Relaxed structures from a DFT study of gaseous GaCl(OH2); name: aquachlorogallium

They can include metastable forms and fragments. An ion may have rearranged or come apart. Learned potentials proposed many of the starting structures.

The neutral form of GaCl(OH2) (1 Cl, 1 Ga, 2 H and 1 O atoms, singlet), relaxed in ωB97X-D3(BJ):
5
pbc="F F F"
Ga 1.235 -0.022 -1.314
Cl -0.533 -1.449 -1.447
O 0.133 0.396 0.882
H -0.205 1.241 1.194
H -0.629 -0.167 0.685

The cation of GaCl(OH2) (1 Cl, 1 Ga, 2 H and 1 O atoms, charge +1, doublet), relaxed in ωB97X-D3(BJ):
5
pbc="F F F"
Ga 1.321 -0.481 0.068
Cl 0.561 -2.207 -0.847
O -0.316 0.696 0.24
H -0.38 1.586 0.617
H -1.186 0.405 -0.078

The anion of GaCl(OH2) (1 Cl, 1 Ga, 2 H and 1 O atoms, charge -1, doublet), relaxed in ωB97X-D3(BJ):
5
pbc="F F F"
Ga 0.242 -2.186 -0.281
Cl 1.786 -0.573 0.603
O -0.873 1.282 -0.119
H -1.171 0.404 -0.406
H 0.017 1.074 0.203
